Relaxed structures from a DFT study of these cases:
- SiHCl3 adsorbed on methylated amorphous SiO2 (a model of SiOCH), with 2.8 Si-CH3 and 1.4 OH per nm²
- the reaction O-H* + SiHCl3 → O-SiHCl2* + HCl on methylated amorphous SiO2 (a model of SiOCH), with 2.8 Si-CH3 and 1.4 OH per nm²
- the reaction O-H* + SiHCl3 → O-SiCl3* + H2 on methylated amorphous SiO2 (a model of SiOCH), with 2.8 Si-CH3 and 1.4 OH per nm²

They can include metastable forms and reference structures, such as a clean host or a free molecule. Learned potentials proposed many of the starting structures, and made any amorphous part.

A slab (C4Cl3H21O56Si30), relaxed in r2SCAN+rVV10 with the first 34 atoms held:
114
Lattice="12.0481 0 0 -0.1842 12.0409 0 0 0 30" pbc="T T F"
H 6.495 8.504 6
H 1.397 2.37 6.221
H 5.891 4.253 6.189
H 11.44 11.547 6.236
O 0.269 11.59 6.618
O 0.771 2.226 6.933
O 8.161 3.645 7.092
H 10.634 4.226 7.212
Si 6.606 3.958 7.436
Si 6.571 8.685 7.449
Si 0.771 0.764 7.654
O 7.192 10.182 7.744
H 2.94 4.14 7.884
Si 9.444 3.98 8.027
O 5.941 2.668 8.148
O 7.549 7.546 8.092
O 5.076 8.57 8.086
O 2.237 0.405 8.21
O 6.488 5.182 8.481
O 9.145 0.083 8.704
O 11.695 0.874 8.784
O 9.067 5.368 8.81
O 3.884 10.753 8.875
O 9.703 2.679 8.951
Si 7.654 6.183 8.968
Si 7.948 10.878 9
Si 3.326 0.06 9.346
Si 10.2 1.178 9.301
Si 4.285 9.267 9.312
O 8.806 9.659 9.647
O 2.968 8.441 9.835
O 6.863 11.426 10.101
O 5.329 9.28 10.562
O 2.308 11.819 10.685
Si 3.012 4.298 9.33
O 3.015 5.893 9.469
O 4.474 1.162 9.662
Si 5.365 2.515 9.669
O 4.378 3.742 9.991
O 1.794 3.6 10.143
O 7.308 6.465 10.516
Si 2.849 7.023 10.58
O 6.537 2.634 10.805
O 10.325 1.087 10.903
Si 9.199 9.485 11.215
O 1.407 6.79 11.287
O 11.724 3.259 11.546
O 10.674 10.038 11.491
O 4.133 7.034 11.585
Si 1.296 3.314 11.66
O 9.019 7.971 11.72
Si 7.091 11.472 11.714
Si 10.467 2.328 11.933
O 9.041 3.155 11.88
Si 4.97 8.401 11.919
Si 7.575 2.416 12.034
Si 7.676 7.092 11.952
Si 2.006 0.294 12.131
O 7.933 0.852 12.052
O 8.171 10.354 12.099
O 1.966 1.927 12.202
O 0.317 11.832 12.338
O 6.41 7.966 12.517
O 1.693 4.571 12.636
Si 1.159 6.117 12.75
O 5.862 11.283 12.748
Si 11.436 10.606 12.795
O 3.985 9.253 12.872
O 8.004 5.965 13.035
O 0.275 9.352 13.289
O 2.736 11.617 13.26
O 10.765 1.807 13.419
O 11.701 6.117 13.355
O 7.051 2.759 13.531
H 9.217 3.893 13.727
O 1.935 7.167 13.735
O 10.426 11.244 13.911
Si 3.353 10.28 13.958
Si 1.135 8.469 14.346
Si 5.959 11.259 14.414
Si 10.301 0.703 14.513
O 9.159 4.268 14.616
Si 8.504 5.766 14.575
H 7.037 9.123 14.722
H 8.268 10.379 14.718
O 8.746 1.001 14.802
O 6.204 0.74 14.946
Si 7.366 1.872 14.902
Si 11.309 6.464 14.939
O 2.267 9.489 14.878
O 9.718 6.793 14.961
O 4.524 10.727 14.953
Cl 3.35 2.786 15.107
C 7.263 10.137 15.054
H 6.223 5.486 15.428
O 0.067 7.84 15.382
C 7.105 6.053 15.73
H 6.843 7.113 15.717
H 11.431 4.148 15.766
O 11.061 0.922 15.918
H 11.983 0.671 16.025
H 0.897 5.033 16.033
C 11.854 5.109 16.055
H 7.243 10.153 16.147
C 7.262 2.783 16.491
H 6.379 3.42 16.538
Cl 2.13 0.143 16.73
H 8.146 3.384 16.682
H 7.358 5.789 16.757
Si 3.317 1.802 16.875
H 11.565 5.319 17.087
H 4.659 1.367 17.261
H 7.177 2.032 17.28
Cl 2.551 3.028 18.303

A slab (C4Cl3H21O56Si30), relaxed in r2SCAN+rVV10 with the first 34 atoms held:
114
Lattice="12.0481 0 0 -0.1842 12.0409 0 0 0 30" pbc="T T F"
H 6.495 8.504 6
H 1.397 2.37 6.221
H 5.891 4.253 6.189
H 11.44 11.547 6.236
O 0.269 11.59 6.618
O 0.771 2.226 6.933
O 8.161 3.645 7.092
H 10.634 4.226 7.212
Si 6.606 3.958 7.436
Si 6.571 8.685 7.449
Si 0.771 0.764 7.654
O 7.192 10.182 7.744
H 2.94 4.14 7.884
Si 9.444 3.98 8.027
O 5.941 2.668 8.148
O 7.549 7.546 8.092
O 5.076 8.57 8.086
O 2.237 0.405 8.21
O 6.488 5.182 8.481
O 9.145 0.083 8.704
O 11.695 0.874 8.784
O 9.067 5.368 8.81
O 3.884 10.753 8.875
O 9.703 2.679 8.951
Si 7.654 6.183 8.968
Si 7.948 10.878 9
Si 3.326 0.06 9.346
Si 10.2 1.178 9.301
Si 4.285 9.267 9.312
O 8.806 9.659 9.647
O 2.968 8.441 9.835
O 6.863 11.426 10.101
O 5.329 9.28 10.562
O 2.308 11.819 10.685
Si 3.016 4.3 9.33
O 3.018 5.894 9.469
O 4.474 1.163 9.661
Si 5.367 2.513 9.67
O 4.383 3.743 9.991
O 1.799 3.605 10.148
O 7.306 6.462 10.516
Si 2.851 7.024 10.581
O 6.535 2.622 10.813
O 10.324 1.088 10.904
Si 9.203 9.478 11.211
O 1.408 6.792 11.287
O 11.722 3.268 11.537
O 10.683 10.021 11.472
O 4.134 7.035 11.586
Si 1.294 3.32 11.663
O 9.02 7.965 11.718
Si 7.093 11.465 11.715
Si 10.466 2.336 11.925
O 9.037 3.155 11.87
Si 4.971 8.402 11.92
Si 7.577 2.41 12.041
Si 7.676 7.089 11.952
Si 1.999 0.296 12.129
O 7.935 0.844 12.071
O 8.177 10.349 12.095
O 1.958 1.93 12.203
O 0.31 11.831 12.329
O 6.41 7.963 12.517
O 1.683 4.577 12.643
O 5.863 11.265 12.744
Si 1.156 6.125 12.752
Si 11.432 10.602 12.779
O 3.984 9.252 12.874
O 8.005 5.96 13.035
O 0.273 9.356 13.289
O 2.73 11.619 13.258
O 10.763 1.82 13.414
O 11.694 6.133 13.351
O 7.077 2.759 13.544
H 9.21 3.885 13.737
O 1.929 7.175 13.74
O 10.386 11.235 13.862
Si 3.351 10.284 13.955
Si 1.133 8.48 14.351
Si 5.964 11.245 14.41
Si 10.33 0.687 14.488
O 9.175 4.274 14.622
Si 8.501 5.766 14.576
H 7.058 9.105 14.688
H 8.268 10.379 14.745
O 6.249 0.723 14.931
O 8.801 1.039 14.864
Si 7.387 1.872 14.917
Si 11.302 6.481 14.933
O 2.264 9.502 14.881
O 4.518 10.741 14.949
O 9.71 6.8 14.962
C 7.259 10.114 15.051
Cl 3.288 2.66 15.29
H 6.239 5.423 15.441
O 0.06 7.852 15.384
H 11.437 4.162 15.71
C 7.094 6.039 15.723
H 6.787 7.085 15.669
O 11.299 0.729 15.783
H 0.892 5.045 16.032
C 11.849 5.115 16.038
H 2.147 0.136 16.115
H 7.21 10.105 16.142
H 11.294 1.494 16.362
C 7.23 2.776 16.504
H 6.287 3.321 16.562
Si 2.726 1.334 16.723
H 8.053 3.459 16.693
H 7.353 5.824 16.76
H 11.539 5.295 17.07
H 7.213 2.018 17.29
Cl 4.31 0.845 17.892
Cl 1.324 2.236 17.912

A slab (C4Cl3H21O56Si30), relaxed in r2SCAN+rVV10 with the first 34 atoms held:
114
Lattice="12.0481 0 0 -0.1842 12.0409 0 0 0 30" pbc="T T F"
H 6.495 8.504 6
H 1.397 2.37 6.221
H 5.891 4.253 6.189
H 11.44 11.547 6.236
O 0.269 11.59 6.618
O 0.771 2.226 6.933
O 8.161 3.645 7.092
H 10.634 4.226 7.212
Si 6.606 3.958 7.436
Si 6.571 8.685 7.449
Si 0.771 0.764 7.654
O 7.192 10.182 7.744
H 2.94 4.14 7.884
Si 9.444 3.98 8.027
O 5.941 2.668 8.148
O 7.549 7.546 8.092
O 5.076 8.57 8.086
O 2.237 0.405 8.21
O 6.488 5.182 8.481
O 9.145 0.083 8.704
O 11.695 0.874 8.784
O 9.067 5.368 8.81
O 3.884 10.753 8.875
O 9.703 2.679 8.951
Si 7.654 6.183 8.968
Si 7.948 10.878 9
Si 3.326 0.06 9.346
Si 10.2 1.178 9.301
Si 4.285 9.267 9.312
O 8.806 9.659 9.647
O 2.968 8.441 9.835
O 6.863 11.426 10.101
O 5.329 9.28 10.562
O 2.308 11.819 10.685
Si 3.014 4.297 9.331
O 3.011 5.892 9.47
O 4.473 1.163 9.662
Si 5.367 2.514 9.67
O 4.383 3.745 9.99
O 1.801 3.597 10.151
O 7.306 6.462 10.517
Si 2.85 7.024 10.581
O 6.537 2.624 10.809
O 10.325 1.088 10.904
Si 9.205 9.476 11.209
O 1.408 6.796 11.292
O 11.728 3.26 11.548
O 10.691 10.012 11.463
O 4.136 7.033 11.583
Si 1.3 3.315 11.668
O 9.017 7.965 11.721
Si 7.096 11.465 11.714
Si 10.467 2.333 11.93
O 9.04 3.155 11.872
Si 4.967 8.404 11.919
Si 7.578 2.412 12.038
Si 7.67 7.091 11.954
Si 2.007 0.293 12.133
O 7.932 0.846 12.071
O 8.186 10.354 12.093
O 1.965 1.927 12.214
O 0.316 11.826 12.329
O 6.408 7.969 12.517
O 1.69 4.574 12.643
O 5.866 11.258 12.741
Si 1.161 6.121 12.754
Si 11.435 10.598 12.769
O 3.973 9.25 12.867
O 7.991 5.964 13.041
O 0.262 9.351 13.301
O 2.738 11.617 13.26
O 10.757 1.815 13.421
O 11.701 6.123 13.357
O 7.072 2.764 13.539
O 1.929 7.171 13.745
H 9.206 3.895 13.753
O 10.378 11.236 13.84
Si 3.352 10.281 13.959
Si 1.136 8.478 14.354
Si 5.962 11.244 14.407
Si 10.307 0.679 14.482
O 9.163 4.286 14.636
Si 8.497 5.782 14.581
H 7.052 9.112 14.726
H 8.27 10.379 14.695
O 6.224 0.727 14.919
O 8.778 1.033 14.854
Si 7.368 1.871 14.91
Si 11.299 6.476 14.935
O 9.713 6.818 14.94
O 2.264 9.5 14.881
O 4.531 10.712 14.949
C 7.273 10.131 15.048
O 0.062 7.846 15.389
H 6.233 5.493 15.473
H 11.432 4.16 15.726
H 6.843 7.129 15.734
O 11.245 0.696 15.802
C 7.115 6.071 15.752
H 10.247 9.832 16.024
H 0.868 5.065 16.086
C 11.825 5.119 16.059
H 7.26 10.161 16.14
H 11.069 1.347 16.484
C 7.211 2.774 16.497
H 6.289 3.354 16.538
H 8.052 3.43 16.703
H 7.388 5.823 16.778
H 11.48 5.31 17.078
H 7.155 2.016 17.282
Si 10.484 9.841 17.464
Cl 0.373 10.244 17.9
Cl 9.973 8.029 18.251
Cl 9.286 11.25 18.338

A slab (C4Cl3H21O56Si30), relaxed in r2SCAN+rVV10 with the first 34 atoms held:
114
Lattice="12.0481 0 0 -0.1842 12.0409 0 0 0 30" pbc="T T F"
H 6.495 8.504 6
H 1.397 2.37 6.221
H 5.891 4.253 6.189
H 11.44 11.547 6.236
O 0.269 11.59 6.618
O 0.771 2.226 6.933
O 8.161 3.645 7.092
H 10.634 4.226 7.212
Si 6.606 3.958 7.436
Si 6.571 8.685 7.449
Si 0.771 0.764 7.654
O 7.192 10.182 7.744
H 2.94 4.14 7.884
Si 9.444 3.98 8.027
O 5.941 2.668 8.148
O 7.549 7.546 8.092
O 5.076 8.57 8.086
O 2.237 0.405 8.21
O 6.488 5.182 8.481
O 9.145 0.083 8.704
O 11.695 0.874 8.784
O 9.067 5.368 8.81
O 3.884 10.753 8.875
O 9.703 2.679 8.951
Si 7.654 6.183 8.968
Si 7.948 10.878 9
Si 3.326 0.06 9.346
Si 10.2 1.178 9.301
Si 4.285 9.267 9.312
O 8.806 9.659 9.647
O 2.968 8.441 9.835
O 6.863 11.426 10.101
O 5.329 9.28 10.562
O 2.308 11.819 10.685
Si 3.015 4.298 9.331
O 3.011 5.892 9.47
O 4.473 1.163 9.661
Si 5.367 2.514 9.67
O 4.384 3.745 9.99
O 1.801 3.597 10.151
O 7.306 6.462 10.517
Si 2.85 7.024 10.581
O 6.538 2.623 10.809
O 10.325 1.089 10.905
Si 9.204 9.476 11.21
O 1.408 6.794 11.292
O 11.727 3.262 11.547
O 10.689 10.013 11.464
O 4.136 7.033 11.583
Si 1.3 3.316 11.668
O 9.017 7.965 11.721
Si 7.095 11.465 11.714
Si 10.468 2.334 11.93
O 9.04 3.155 11.874
Si 4.966 8.403 11.919
Si 7.577 2.411 12.039
Si 7.67 7.09 11.953
Si 2.007 0.293 12.133
O 7.934 0.845 12.07
O 8.183 10.353 12.094
O 1.964 1.927 12.214
O 0.317 11.826 12.328
O 6.407 7.968 12.517
O 1.69 4.575 12.643
O 5.865 11.26 12.74
Si 1.16 6.122 12.755
Si 11.433 10.599 12.769
O 3.973 9.25 12.867
O 7.99 5.963 13.04
O 0.259 9.351 13.301
O 2.738 11.618 13.259
O 10.762 1.817 13.421
O 11.7 6.123 13.358
O 7.069 2.762 13.539
O 1.928 7.172 13.746
H 9.205 3.895 13.757
O 10.377 11.239 13.84
Si 3.352 10.281 13.958
Si 1.134 8.479 14.354
Si 5.962 11.242 14.407
Si 10.308 0.682 14.483
O 9.159 4.287 14.639
Si 8.495 5.783 14.58
H 7.073 9.113 14.681
H 8.273 10.396 14.725
O 6.229 0.723 14.923
O 8.781 1.038 14.856
Si 7.367 1.871 14.911
Si 11.297 6.478 14.935
O 9.71 6.82 14.938
O 2.262 9.501 14.88
O 4.53 10.712 14.948
C 7.27 10.123 15.042
O 0.061 7.847 15.391
H 6.234 5.484 15.475
H 11.443 4.159 15.72
C 7.109 6.074 15.748
H 6.827 7.128 15.716
O 11.245 0.7 15.804
H 10.246 9.829 16.014
H 0.864 5.08 16.105
C 11.821 5.122 16.062
H 7.228 10.117 16.134
H 11.048 1.336 16.495
C 7.204 2.774 16.498
H 6.272 3.337 16.543
H 8.034 3.444 16.701
H 7.383 5.841 16.778
H 11.458 5.305 17.076
H 7.163 2.015 17.284
Si 10.435 9.836 17.461
Cl 0.31 10.226 17.958
Cl 9.889 8.028 18.231
Cl 9.22 11.256 18.295

A slab (C4Cl3H21O56Si30), relaxed in r2SCAN+rVV10 with the first 34 atoms held:
114
Lattice="12.0481 0 0 -0.1842 12.0409 0 0 0 30" pbc="T T F"
H 6.495 8.504 6
H 1.397 2.37 6.221
H 5.891 4.253 6.189
H 11.44 11.547 6.236
O 0.269 11.59 6.618
O 0.771 2.226 6.933
O 8.161 3.645 7.092
H 10.634 4.226 7.212
Si 6.606 3.958 7.436
Si 6.571 8.685 7.449
Si 0.771 0.764 7.654
O 7.192 10.182 7.744
H 2.94 4.14 7.884
Si 9.444 3.98 8.027
O 5.941 2.668 8.148
O 7.549 7.546 8.092
O 5.076 8.57 8.086
O 2.237 0.405 8.21
O 6.488 5.182 8.481
O 9.145 0.083 8.704
O 11.695 0.874 8.784
O 9.067 5.368 8.81
O 3.884 10.753 8.875
O 9.703 2.679 8.951
Si 7.654 6.183 8.968
Si 7.948 10.878 9
Si 3.326 0.06 9.346
Si 10.2 1.178 9.301
Si 4.285 9.267 9.312
O 8.806 9.659 9.647
O 2.968 8.441 9.835
O 6.863 11.426 10.101
O 5.329 9.28 10.562
O 2.308 11.819 10.685
Si 3.012 4.297 9.33
O 3.01 5.892 9.469
O 4.473 1.163 9.662
Si 5.365 2.515 9.669
O 4.379 3.743 9.991
O 1.795 3.598 10.145
O 7.307 6.465 10.516
Si 2.849 7.023 10.58
O 6.536 2.631 10.807
O 10.323 1.085 10.904
Si 9.201 9.484 11.213
O 1.406 6.795 11.288
O 11.724 3.255 11.546
O 10.678 10.034 11.483
O 4.136 7.031 11.581
Si 1.295 3.314 11.662
O 9.018 7.971 11.721
Si 7.09 11.469 11.715
Si 10.464 2.327 11.933
O 9.039 3.153 11.878
Si 4.968 8.401 11.918
Si 7.574 2.415 12.038
Si 7.674 7.093 11.952
Si 2.009 0.294 12.132
O 7.929 0.85 12.06
O 8.178 10.356 12.098
O 1.968 1.928 12.206
O 0.318 11.834 12.338
O 6.408 7.967 12.517
O 1.686 4.573 12.637
Si 1.156 6.119 12.749
O 5.862 11.267 12.745
Si 11.438 10.605 12.786
O 3.973 9.249 12.863
O 8.002 5.964 13.034
O 0.28 9.352 13.282
O 2.738 11.618 13.262
O 10.762 1.805 13.42
O 11.696 6.127 13.35
O 7.057 2.762 13.536
H 9.212 3.888 13.738
O 1.932 7.163 13.741
O 10.423 11.236 13.903
Si 3.355 10.279 13.956
Si 1.137 8.472 14.343
Si 5.963 11.25 14.412
Si 10.306 0.696 14.509
O 9.166 4.275 14.623
Si 8.498 5.768 14.575
H 7.054 9.12 14.726
H 8.277 10.383 14.713
O 8.76 1.016 14.82
O 6.21 0.733 14.932
Si 7.364 1.871 14.908
Si 11.3 6.478 14.931
O 2.264 9.494 14.878
O 4.533 10.706 14.948
O 9.71 6.802 14.957
C 7.275 10.138 15.053
Cl 3.155 2.86 15.262
H 6.224 5.469 15.429
O 0.057 7.853 15.376
C 7.097 6.05 15.727
H 6.82 7.106 15.703
H 11.446 4.16 15.752
O 11.118 0.894 15.893
H 11.926 0.395 16.041
H 0.896 5.073 16.03
C 11.852 5.126 16.05
H 7.255 10.159 16.145
C 7.236 2.778 16.494
H 6.335 3.39 16.535
H 8.104 3.398 16.697
Cl 2.164 0.077 16.784
H 7.35 5.798 16.757
Si 2.531 2.073 17.02
H 11.551 5.329 17.08
H 7.152 2.023 17.279
H 1.299 2.734 17.458
Cl 3.973 2.3 18.431

A slab (C4Cl3H21O56Si30), relaxed in r2SCAN+rVV10 with the first 34 atoms held:
114
Lattice="12.0481 0 0 -0.1842 12.0409 0 0 0 30" pbc="T T F"
H 6.495 8.504 6
H 1.397 2.37 6.221
H 5.891 4.253 6.189
H 11.44 11.547 6.236
O 0.269 11.59 6.618
O 0.771 2.226 6.933
O 8.161 3.645 7.092
H 10.634 4.226 7.212
Si 6.606 3.958 7.436
Si 6.571 8.685 7.449
Si 0.771 0.764 7.654
O 7.192 10.182 7.744
H 2.94 4.14 7.884
Si 9.444 3.98 8.027
O 5.941 2.668 8.148
O 7.549 7.546 8.092
O 5.076 8.57 8.086
O 2.237 0.405 8.21
O 6.488 5.182 8.481
O 9.145 0.083 8.704
O 11.695 0.874 8.784
O 9.067 5.368 8.81
O 3.884 10.753 8.875
O 9.703 2.679 8.951
Si 7.654 6.183 8.968
Si 7.948 10.878 9
Si 3.326 0.06 9.346
Si 10.2 1.178 9.301
Si 4.285 9.267 9.312
O 8.806 9.659 9.647
O 2.968 8.441 9.835
O 6.863 11.426 10.101
O 5.329 9.28 10.562
O 2.308 11.819 10.685
Si 3.017 4.3 9.33
O 3.013 5.894 9.47
O 4.473 1.164 9.662
Si 5.367 2.514 9.671
O 4.385 3.746 9.99
O 1.803 3.6 10.148
O 7.307 6.462 10.517
Si 2.848 7.024 10.582
O 6.534 2.623 10.814
O 10.327 1.089 10.903
Si 9.201 9.48 11.212
O 1.407 6.794 11.292
O 11.726 3.27 11.533
O 10.68 10.027 11.477
O 4.134 7.034 11.585
Si 1.298 3.32 11.664
O 9.02 7.967 11.719
Si 7.093 11.467 11.715
Si 10.469 2.341 11.918
O 9.039 3.158 11.863
Si 4.97 8.401 11.919
Si 7.581 2.41 12.038
Si 7.676 7.089 11.953
Si 2 0.297 12.129
O 7.939 0.845 12.063
O 8.174 10.349 12.097
O 1.96 1.93 12.207
O 0.31 11.833 12.331
O 6.41 7.963 12.517
O 1.688 4.577 12.642
O 5.862 11.271 12.744
Si 1.157 6.123 12.755
Si 11.432 10.604 12.783
O 3.983 9.251 12.873
O 8.007 5.963 13.036
O 0.272 9.355 13.29
O 2.73 11.619 13.258
O 10.765 1.826 13.406
O 11.698 6.127 13.36
O 7.087 2.754 13.545
H 9.224 3.89 13.736
O 1.931 7.174 13.742
O 10.394 11.239 13.877
Si 3.349 10.282 13.954
Si 1.132 8.477 14.35
Si 5.96 11.249 14.41
Si 10.331 0.706 14.481
O 9.178 4.274 14.621
Si 8.505 5.765 14.577
H 7.042 9.106 14.693
H 8.262 10.371 14.732
O 8.788 0.996 14.849
O 6.238 0.727 14.932
Si 7.391 1.862 14.916
Si 11.305 6.474 14.944
O 2.261 9.503 14.881
O 4.517 10.737 14.949
O 9.713 6.8 14.966
C 7.254 10.115 15.049
Cl 3.308 2.769 15.39
H 6.239 5.424 15.433
O 0.059 7.853 15.386
C 7.097 6.033 15.723
H 6.792 7.081 15.679
O 11.309 0.945 15.751
H 11.445 4.157 15.773
H 0.899 5.055 16.045
H 2.158 0.216 16.075
C 11.856 5.123 16.062
H 7.211 10.109 16.141
C 7.266 2.766 16.504
H 11.163 0.468 16.568
H 6.35 3.353 16.562
H 8.122 3.407 16.694
Si 2.75 1.37 16.755
H 7.353 5.806 16.758
H 11.562 5.332 17.093
H 7.212 2.008 17.29
Cl 4.355 0.78 17.853
Cl 1.389 2.189 18.031

A slab (C4Cl2H20O56Si30), relaxed in r2SCAN+rVV10 with the first 34 atoms held:
112
Lattice="12.0481 0 0 -0.1842 12.0409 0 0 0 30" pbc="T T F"
H 6.495 8.504 6
H 1.397 2.37 6.221
H 5.891 4.253 6.189
H 11.44 11.547 6.236
O 0.269 11.59 6.618
O 0.771 2.226 6.933
O 8.161 3.645 7.092
H 10.634 4.226 7.212
Si 6.606 3.958 7.436
Si 6.571 8.685 7.449
Si 0.771 0.764 7.654
O 7.192 10.182 7.744
H 2.94 4.14 7.884
Si 9.444 3.98 8.027
O 5.941 2.668 8.148
O 7.549 7.546 8.092
O 5.076 8.57 8.086
O 2.237 0.405 8.21
O 6.488 5.182 8.481
O 9.145 0.083 8.704
O 11.695 0.874 8.784
O 9.067 5.368 8.81
O 3.884 10.753 8.875
O 9.703 2.679 8.951
Si 7.654 6.183 8.968
Si 7.948 10.878 9
Si 3.326 0.06 9.346
Si 10.2 1.178 9.301
Si 4.285 9.267 9.312
O 8.806 9.659 9.647
O 2.968 8.441 9.835
O 6.863 11.426 10.101
O 5.329 9.28 10.562
O 2.308 11.819 10.685
Si 3.017 4.299 9.331
O 3.011 5.893 9.47
O 4.472 1.164 9.661
Si 5.366 2.514 9.67
O 4.386 3.747 9.99
O 1.805 3.595 10.149
O 7.307 6.462 10.517
Si 2.849 7.024 10.582
O 6.534 2.621 10.812
O 10.328 1.091 10.903
Si 9.204 9.478 11.211
O 1.406 6.793 11.291
O 11.728 3.271 11.535
O 10.685 10.021 11.472
O 4.135 7.033 11.584
Si 1.3 3.318 11.665
O 9.019 7.966 11.718
Si 7.095 11.465 11.715
Si 10.467 2.346 11.916
O 9.037 3.159 11.863
Si 4.968 8.403 11.919
Si 7.578 2.41 12.037
Si 7.674 7.091 11.953
Si 2.006 0.293 12.133
O 7.939 0.845 12.066
O 8.182 10.352 12.095
O 1.959 1.928 12.214
O 0.317 11.826 12.336
O 6.409 7.966 12.516
O 1.69 4.576 12.642
O 5.868 11.263 12.744
Si 1.159 6.123 12.756
Si 11.433 10.598 12.779
O 3.974 9.25 12.868
O 8.002 5.965 13.039
O 0.259 9.35 13.304
O 2.738 11.619 13.261
O 10.762 1.829 13.407
O 11.701 6.121 13.363
O 7.08 2.756 13.541
H 9.205 3.894 13.738
O 1.932 7.175 13.741
O 10.387 11.244 13.861
Si 3.353 10.281 13.959
Si 1.132 8.476 14.358
Si 5.968 11.242 14.412
Si 10.311 0.701 14.463
O 9.165 4.277 14.625
Si 8.501 5.773 14.58
H 7.068 9.11 14.71
H 8.281 10.381 14.734
O 6.234 0.724 14.928
O 8.785 1.018 14.855
Si 7.377 1.868 14.917
Si 11.304 6.47 14.945
O 2.259 9.505 14.882
O 4.532 10.713 14.949
O 9.714 6.804 14.961
C 7.275 10.125 15.054
H 6.234 5.457 15.443
O 0.068 7.838 15.394
H 11.428 4.15 15.747
C 7.1 6.053 15.733
H 6.811 7.105 15.697
O 11.264 0.873 15.764
H 0.874 5.049 16.079
C 11.831 5.111 16.065
H 7.241 10.131 16.146
C 7.225 2.774 16.501
H 6.302 3.352 16.542
H 8.07 3.425 16.704
H 7.359 5.817 16.765
H 11.501 5.303 17.088
Si 11.465 0.399 17.288
H 7.175 2.017 17.288
Cl 10.765 10.478 17.464
H 0.814 0.583 17.684
Cl 10.271 1.517 18.507

A slab (C4Cl2H20O56Si30), relaxed in r2SCAN+rVV10 with the first 34 atoms held:
112
Lattice="12.0481 0 0 -0.1842 12.0409 0 0 0 30" pbc="T T F"
H 6.495 8.504 6
H 1.397 2.37 6.221
H 5.891 4.253 6.189
H 11.44 11.547 6.236
O 0.269 11.59 6.618
O 0.771 2.226 6.933
O 8.161 3.645 7.092
H 10.634 4.226 7.212
Si 6.606 3.958 7.436
Si 6.571 8.685 7.449
Si 0.771 0.764 7.654
O 7.192 10.182 7.744
H 2.94 4.14 7.884
Si 9.444 3.98 8.027
O 5.941 2.668 8.148
O 7.549 7.546 8.092
O 5.076 8.57 8.086
O 2.237 0.405 8.21
O 6.488 5.182 8.481
O 9.145 0.083 8.704
O 11.695 0.874 8.784
O 9.067 5.368 8.81
O 3.884 10.753 8.875
O 9.703 2.679 8.951
Si 7.654 6.183 8.968
Si 7.948 10.878 9
Si 3.326 0.06 9.346
Si 10.2 1.178 9.301
Si 4.285 9.267 9.312
O 8.806 9.659 9.647
O 2.968 8.441 9.835
O 6.863 11.426 10.101
O 5.329 9.28 10.562
O 2.308 11.819 10.685
Si 3.015 4.301 9.33
O 3.016 5.896 9.468
O 4.474 1.163 9.662
Si 5.366 2.515 9.67
O 4.381 3.744 9.99
O 1.797 3.609 10.149
O 7.309 6.465 10.516
Si 2.851 7.024 10.582
O 6.536 2.627 10.81
O 10.329 1.09 10.904
Si 9.205 9.483 11.211
O 1.412 6.791 11.296
O 10.684 10.034 11.472
O 11.731 3.264 11.551
O 4.138 7.033 11.583
Si 1.304 3.32 11.667
O 9.023 7.97 11.72
Si 7.094 11.467 11.715
Si 10.47 2.337 11.926
O 9.042 3.156 11.87
Si 4.971 8.402 11.919
Si 7.579 2.413 12.036
Si 7.677 7.094 11.952
Si 2.012 0.298 12.133
O 7.937 0.848 12.06
O 8.182 10.355 12.097
O 1.977 1.931 12.197
O 0.32 11.838 12.346
O 6.413 7.969 12.516
O 1.696 4.575 12.648
O 5.866 11.268 12.745
Si 1.165 6.121 12.762
Si 11.441 10.603 12.778
O 3.98 9.246 12.873
O 8.002 5.965 13.035
O 0.275 9.351 13.282
O 2.747 11.615 13.251
O 10.761 1.815 13.417
O 11.706 6.122 13.369
O 7.077 2.758 13.539
H 9.209 3.899 13.736
O 1.936 7.176 13.746
O 10.404 11.234 13.88
Si 3.356 10.282 13.958
Si 1.136 8.48 14.349
Si 5.963 11.248 14.412
Si 10.301 0.689 14.477
O 9.17 4.282 14.622
Si 8.503 5.776 14.576
H 7.046 9.114 14.712
H 8.273 10.371 14.723
O 8.768 0.998 14.835
O 6.22 0.731 14.929
Si 7.373 1.865 14.911
Si 11.301 6.485 14.946
O 2.259 9.51 14.88
O 9.711 6.815 14.952
O 4.53 10.715 14.952
C 7.268 10.126 15.052
H 6.23 5.475 15.439
O 0.061 7.86 15.385
Cl 1.894 1.954 15.565
C 7.106 6.054 15.734
H 6.831 7.111 15.718
O 11.172 0.848 15.829
H 11.392 4.183 15.792
H 0.859 5.051 16.094
C 11.819 5.141 16.087
H 7.239 10.135 16.145
C 7.246 2.77 16.498
H 6.339 3.373 16.542
Si 0.499 0.942 16.653
H 8.108 3.401 16.697
H 7.366 5.798 16.761
H 0.836 11.649 16.969
H 11.502 5.361 17.109
H 7.175 2.014 17.284
Cl 0.14 1.951 18.382
